Relaxed structures from a DFT study of EtOH adsorbed on bare Ni(111)

They can include metastable forms and reference structures, such as a clean host or a free molecule. Learned potentials proposed many of the starting structures, and made any amorphous part.

A slab (C2H6Ni64O, net moment 50.2 μB), relaxed in r2SCAN+rVV10 with the first 32 atoms held:
73
Lattice="9.8011 0 0 -4.9006 8.488 0 0 0 27" pbc="T T F"
Ni 0 1.415 5
Ni 2.45 1.415 5
Ni 4.901 1.415 5
Ni 7.351 1.415 5
Ni -1.225 3.537 5
Ni 1.225 3.537 5
Ni 3.675 3.537 5
Ni 6.126 3.537 5
Ni -2.45 5.659 5
Ni 0 5.659 5
Ni 2.45 5.659 5
Ni 4.901 5.659 5
Ni -3.675 7.781 5
Ni -1.225 7.781 5
Ni 1.225 7.781 5
Ni 3.675 7.781 5
Ni 1.225 0.707 7.001
Ni 3.675 0.707 7.001
Ni 6.126 0.707 7.001
Ni 8.576 0.707 7.001
Ni 0 2.829 7.001
Ni 2.45 2.829 7.001
Ni 4.901 2.829 7.001
Ni 7.351 2.829 7.001
Ni -1.225 4.951 7.001
Ni 1.225 4.951 7.001
Ni 3.675 4.951 7.001
Ni 6.126 4.951 7.001
Ni -2.45 7.073 7.001
Ni 0 7.073 7.001
Ni 2.45 7.073 7.001
Ni 4.901 7.073 7.001
Ni -1.211 2.115 8.989
Ni 1.236 2.115 8.987
Ni 3.689 2.114 8.992
Ni 6.139 2.114 8.99
Ni -2.436 4.237 8.99
Ni 0.014 4.248 9.016
Ni 2.462 4.239 8.987
Ni 4.913 4.237 8.989
Ni -3.661 6.359 8.99
Ni -1.202 6.352 9.016
Ni 1.229 6.353 9.012
Ni 3.687 6.36 8.984
Ni -4.888 8.479 8.99
Ni -2.437 8.478 8.989
Ni 0.013 8.478 8.987
Ni 2.465 8.478 8.98
Ni 0.022 1.399 10.973
Ni 2.471 1.402 10.978
Ni 4.921 1.405 10.978
Ni 7.37 1.399 10.974
Ni -1.217 3.509 10.969
Ni 1.259 3.508 10.962
Ni 3.698 3.523 10.976
Ni 6.139 3.522 10.974
Ni -2.449 5.646 10.969
Ni 2.49 5.647 10.958
Ni 4.919 5.647 10.977
Ni -3.656 7.769 10.976
Ni -1.21 7.785 10.97
Ni 1.256 7.789 10.952
Ni 3.695 7.769 10.975
Ni 0.018 5.643 11.11
O 0.126 5.773 13.202
H -1.337 3.541 13.323
H 0.874 6.385 13.27
H 1.125 3.97 13.523
C 0.394 4.611 14.033
C -0.901 3.887 14.271
H -1.63 4.534 14.761
H -0.727 3.005 14.889
H 0.831 4.965 14.97

A slab (C2H6Ni64O, net moment 50.2 μB), relaxed in r2SCAN+rVV10 with the first 32 atoms held:
73
Lattice="9.8011 0 0 -4.9006 8.488 0 0 0 27" pbc="T T F"
Ni 0 1.415 5
Ni 2.45 1.415 5
Ni 4.901 1.415 5
Ni 7.351 1.415 5
Ni -1.225 3.537 5
Ni 1.225 3.537 5
Ni 3.675 3.537 5
Ni 6.126 3.537 5
Ni -2.45 5.659 5
Ni 0 5.659 5
Ni 2.45 5.659 5
Ni 4.901 5.659 5
Ni -3.675 7.781 5
Ni -1.225 7.781 5
Ni 1.225 7.781 5
Ni 3.675 7.781 5
Ni 1.225 0.707 7.001
Ni 3.675 0.707 7.001
Ni 6.126 0.707 7.001
Ni 8.576 0.707 7.001
Ni 0 2.829 7.001
Ni 2.45 2.829 7.001
Ni 4.901 2.829 7.001
Ni 7.351 2.829 7.001
Ni -1.225 4.951 7.001
Ni 1.225 4.951 7.001
Ni 3.675 4.951 7.001
Ni 6.126 4.951 7.001
Ni -2.45 7.073 7.001
Ni 0 7.073 7.001
Ni 2.45 7.073 7.001
Ni 4.901 7.073 7.001
Ni 0.014 0.003 9.014
Ni -1.203 2.109 9.012
Ni 1.229 2.107 9.015
Ni 3.687 2.116 8.986
Ni 6.139 2.116 8.984
Ni -2.438 4.235 8.986
Ni 0.013 4.234 8.989
Ni 2.463 4.234 8.988
Ni 4.914 4.236 8.989
Ni -3.664 6.359 8.988
Ni -1.213 6.358 8.99
Ni 1.238 6.358 8.991
Ni 3.691 6.36 8.988
Ni -2.439 8.48 8.988
Ni 0.013 8.481 8.99
Ni 2.465 8.481 8.988
Ni 2.493 1.399 10.961
Ni 4.922 1.403 10.976
Ni 7.349 1.402 10.957
Ni -1.215 3.541 10.963
Ni 1.252 3.542 10.966
Ni 3.698 3.525 10.973
Ni 6.146 3.524 10.976
Ni -2.429 5.645 10.977
Ni 2.471 5.648 10.976
Ni 4.921 5.645 10.974
Ni 0.019 5.651 10.975
Ni -3.641 7.752 10.964
Ni -1.2 7.767 10.977
Ni 1.243 7.768 10.978
Ni 3.684 7.755 10.968
Ni 0.023 1.405 11.105
O -0.077 1.3 13.175
H 1.344 3.637 13.409
H -0.878 1.762 13.456
H 1.9 1.21 13.59
C 1.01 1.613 14.081
C 1.138 3.092 14.338
H 0.226 3.502 14.78
H 0.841 1.052 15.005
H 1.965 3.281 15.026

A slab (C2H6Ni64O, net moment 50.2 μB), relaxed in r2SCAN+rVV10 with the first 32 atoms held:
73
Lattice="9.8011 0 0 -4.9006 8.488 0 0 0 27" pbc="T T F"
Ni 0 1.415 5
Ni 2.45 1.415 5
Ni 4.901 1.415 5
Ni 7.351 1.415 5
Ni -1.225 3.537 5
Ni 1.225 3.537 5
Ni 3.675 3.537 5
Ni 6.126 3.537 5
Ni -2.45 5.659 5
Ni 0 5.659 5
Ni 2.45 5.659 5
Ni 4.901 5.659 5
Ni -3.675 7.781 5
Ni -1.225 7.781 5
Ni 1.225 7.781 5
Ni 3.675 7.781 5
Ni 1.225 0.707 7.001
Ni 3.675 0.707 7.001
Ni 6.126 0.707 7.001
Ni 8.576 0.707 7.001
Ni 0 2.829 7.001
Ni 2.45 2.829 7.001
Ni 4.901 2.829 7.001
Ni 7.351 2.829 7.001
Ni -1.225 4.951 7.001
Ni 1.225 4.951 7.001
Ni 3.675 4.951 7.001
Ni 6.126 4.951 7.001
Ni -2.45 7.073 7.001
Ni 0 7.073 7.001
Ni 2.45 7.073 7.001
Ni 4.901 7.073 7.001
Ni -1.214 2.115 8.991
Ni 1.238 2.115 8.99
Ni 3.69 2.116 8.991
Ni 6.139 2.126 9.016
Ni 0.012 4.238 8.986
Ni 2.465 4.237 8.989
Ni 4.923 4.232 9.012
Ni 7.355 4.23 9.014
Ni -3.662 6.356 8.985
Ni -1.212 6.356 8.985
Ni 1.238 6.357 8.989
Ni 3.687 6.357 8.981
Ni -4.888 8.48 8.991
Ni -2.438 8.48 8.991
Ni 0.014 8.482 8.989
Ni 2.461 8.481 8.989
Ni 0.026 1.4 10.975
Ni 2.467 1.401 10.977
Ni 4.908 1.387 10.968
Ni 7.382 1.386 10.969
Ni -1.184 3.525 10.963
Ni 1.246 3.525 10.977
Ni 3.679 3.524 10.97
Ni 0.02 5.647 10.974
Ni 2.47 5.648 10.974
Ni -2.424 5.667 10.959
Ni 4.912 5.669 10.952
Ni -3.656 7.769 10.979
Ni -1.206 7.767 10.978
Ni 1.243 7.764 10.972
Ni 3.697 7.766 10.974
Ni 6.148 3.522 11.11
O 6.074 3.666 13.201
H 7.272 1.28 13.322
H 5.916 4.619 13.274
H -1.668 3.624 13.536
C 7.207 3.311 14.038
C 7.182 1.826 14.27
H 6.252 1.519 14.749
H 8.026 1.532 14.897
H 7.113 3.863 14.977

A slab (C2H6Ni64O, net moment 50.2 μB), relaxed in r2SCAN+rVV10 with the first 32 atoms held:
73
Lattice="9.8011 0 0 -4.9006 8.488 0 0 0 27" pbc="T T F"
Ni 0 1.415 5
Ni 2.45 1.415 5
Ni 4.901 1.415 5
Ni 7.351 1.415 5
Ni -1.225 3.537 5
Ni 1.225 3.537 5
Ni 3.675 3.537 5
Ni 6.126 3.537 5
Ni -2.45 5.659 5
Ni 0 5.659 5
Ni 2.45 5.659 5
Ni 4.901 5.659 5
Ni -3.675 7.781 5
Ni -1.225 7.781 5
Ni 1.225 7.781 5
Ni 3.675 7.781 5
Ni 1.225 0.707 7.001
Ni 3.675 0.707 7.001
Ni 6.126 0.707 7.001
Ni 8.576 0.707 7.001
Ni 0 2.829 7.001
Ni 2.45 2.829 7.001
Ni 4.901 2.829 7.001
Ni 7.351 2.829 7.001
Ni -1.225 4.951 7.001
Ni 1.225 4.951 7.001
Ni 3.675 4.951 7.001
Ni 6.126 4.951 7.001
Ni -2.45 7.073 7.001
Ni 0 7.073 7.001
Ni 2.45 7.073 7.001
Ni 4.901 7.073 7.001
Ni -1.213 2.114 8.992
Ni 1.24 2.115 8.986
Ni 3.687 2.115 8.989
Ni 6.138 2.114 8.99
Ni -2.437 4.237 8.99
Ni 0.014 4.238 8.987
Ni 2.464 4.248 9.016
Ni 4.912 4.237 8.99
Ni -3.664 6.359 8.989
Ni -1.211 6.36 8.985
Ni 1.247 6.354 9.01
Ni 3.679 6.351 9.016
Ni -4.888 8.478 8.989
Ni -2.437 8.479 8.989
Ni 0.011 8.479 8.981
Ni 2.464 8.478 8.987
Ni 0.02 1.403 10.978
Ni 2.469 1.4 10.973
Ni 4.923 1.4 10.974
Ni 7.371 1.405 10.978
Ni -1.206 3.524 10.977
Ni 1.232 3.509 10.962
Ni 3.708 3.509 10.969
Ni 6.153 3.522 10.974
Ni -2.428 5.647 10.977
Ni 0.001 5.647 10.959
Ni 4.941 5.647 10.968
Ni -3.654 7.77 10.975
Ni -1.204 7.769 10.975
Ni 1.235 7.789 10.952
Ni 3.701 7.786 10.969
Ni 2.473 5.643 11.109
O 2.377 5.781 13.2
H 3.861 3.561 13.321
H 1.623 6.386 13.27
H 1.398 3.969 13.533
C 2.126 4.619 14.037
C 3.43 3.909 14.269
H 4.156 4.567 14.749
H 3.27 3.03 14.895
H 1.692 4.972 14.975

A slab (C2H6Ni64O, net moment 39.6 μB), relaxed in rev-vdW-DF2 with the first 32 atoms held:
73
Lattice="9.8913 0 0 -4.9457 8.5661 0 0 0 27.2484" pbc="T T F"
Ni 0 1.428 5.046
Ni 2.472 1.428 5.046
Ni 4.946 1.428 5.046
Ni 7.419 1.428 5.046
Ni -1.236 3.57 5.046
Ni 1.236 3.57 5.046
Ni 3.709 3.57 5.046
Ni 6.182 3.57 5.046
Ni -2.473 5.711 5.046
Ni 0 5.711 5.046
Ni 2.473 5.711 5.046
Ni 4.946 5.711 5.046
Ni -3.709 7.853 5.046
Ni -1.236 7.853 5.046
Ni 1.236 7.853 5.046
Ni 3.709 7.853 5.046
Ni 1.236 0.714 7.065
Ni 3.709 0.714 7.065
Ni 6.182 0.714 7.065
Ni 8.655 0.714 7.065
Ni 0 2.855 7.065
Ni 2.472 2.855 7.065
Ni 4.946 2.855 7.065
Ni 7.419 2.855 7.065
Ni -1.236 4.997 7.065
Ni 1.236 4.997 7.065
Ni 3.709 4.997 7.065
Ni 6.182 4.997 7.065
Ni -2.473 7.138 7.065
Ni 0 7.138 7.065
Ni 2.473 7.138 7.065
Ni 4.946 7.138 7.065
Ni -1.231 2.14 9.074
Ni 1.238 2.139 9.072
Ni 3.712 2.139 9.079
Ni 6.186 2.138 9.077
Ni -2.469 4.281 9.074
Ni 0.004 4.293 9.102
Ni 2.477 4.281 9.072
Ni 4.949 4.282 9.077
Ni -3.704 6.423 9.075
Ni -1.221 6.415 9.105
Ni 1.23 6.416 9.098
Ni 3.712 6.424 9.072
Ni -4.942 8.563 9.076
Ni -2.469 8.561 9.075
Ni 0.002 8.563 9.072
Ni 2.48 8.563 9.069
Ni 0.003 1.423 11.073
Ni 2.475 1.425 11.076
Ni 4.948 1.428 11.077
Ni 7.421 1.423 11.075
Ni -1.247 3.553 11.063
Ni 1.253 3.551 11.059
Ni 3.714 3.566 11.077
Ni 6.178 3.564 11.074
Ni -2.49 5.706 11.066
Ni 2.494 5.707 11.059
Ni 4.946 5.71 11.076
Ni -3.709 7.851 11.076
Ni -1.239 7.867 11.066
Ni 1.248 7.869 11.052
Ni 3.712 7.851 11.076
Ni -0.003 5.703 11.207
O 0.118 5.859 13.309
H 0.872 6.484 13.358
H -1.328 3.602 13.481
H 1.14 4.061 13.678
C 0.395 4.712 14.173
C -0.898 3.979 14.428
H -1.64 4.635 14.905
H -0.713 3.11 15.076
H 0.829 5.1 15.108

A slab (C2H6Ni64O, net moment 39.7 μB), relaxed in vdW-DF2 with the first 32 atoms held:
73
Lattice="10.2343 0 0 -5.1172 8.8632 0 0 0 28.1934" pbc="T T F"
Ni 0 1.478 5.221
Ni 2.558 1.478 5.221
Ni 5.118 1.478 5.221
Ni 7.676 1.478 5.221
Ni -1.279 3.693 5.221
Ni 1.279 3.693 5.221
Ni 3.837 3.693 5.221
Ni 6.397 3.693 5.221
Ni -2.558 5.909 5.221
Ni 0 5.909 5.221
Ni 2.558 5.909 5.221
Ni 5.118 5.909 5.221
Ni -3.837 8.125 5.221
Ni -1.279 8.125 5.221
Ni 1.279 8.125 5.221
Ni 3.837 8.125 5.221
Ni 1.279 0.738 7.31
Ni 3.837 0.738 7.31
Ni 6.397 0.738 7.31
Ni 8.955 0.738 7.31
Ni 0 2.954 7.31
Ni 2.558 2.954 7.31
Ni 5.118 2.954 7.31
Ni 7.676 2.954 7.31
Ni -1.279 5.17 7.31
Ni 1.279 5.17 7.31
Ni 3.837 5.17 7.31
Ni 6.397 5.17 7.31
Ni -2.558 7.386 7.31
Ni 0 7.386 7.31
Ni 2.558 7.386 7.31
Ni 5.118 7.386 7.31
Ni -1.277 2.216 9.386
Ni 1.277 2.215 9.385
Ni 3.837 2.216 9.392
Ni 6.397 2.215 9.391
Ni -2.558 4.432 9.387
Ni 0 4.447 9.422
Ni 2.558 4.433 9.385
Ni 5.116 4.432 9.391
Ni -3.836 6.648 9.388
Ni -1.267 6.64 9.424
Ni 1.267 6.641 9.418
Ni 3.837 6.649 9.385
Ni -5.117 8.862 9.39
Ni -2.559 8.86 9.388
Ni -0.001 8.862 9.386
Ni 2.561 8.861 9.382
Ni -1.296 3.676 11.443
Ni 1.291 3.675 11.442
Ni -2.585 5.907 11.449
Ni 2.576 5.908 11.443
Ni -1.29 8.146 11.448
Ni 1.286 8.147 11.437
Ni -0.003 1.476 11.457
Ni 2.554 1.478 11.461
Ni 5.114 1.482 11.461
Ni 7.672 1.476 11.46
Ni 3.837 3.693 11.461
Ni 6.387 3.691 11.458
Ni 5.112 5.911 11.461
Ni -3.843 8.127 11.459
Ni 3.834 8.127 11.46
Ni -0.007 5.902 11.616
O 0.058 6.093 13.834
H 0.737 6.785 13.92
H -1.286 3.765 14.143
H 1.156 4.359 14.316
C 0.387 4.987 14.775
C -0.884 4.203 15.061
H -1.648 4.846 15.502
H 0.79 5.441 15.683
H -0.663 3.388 15.754
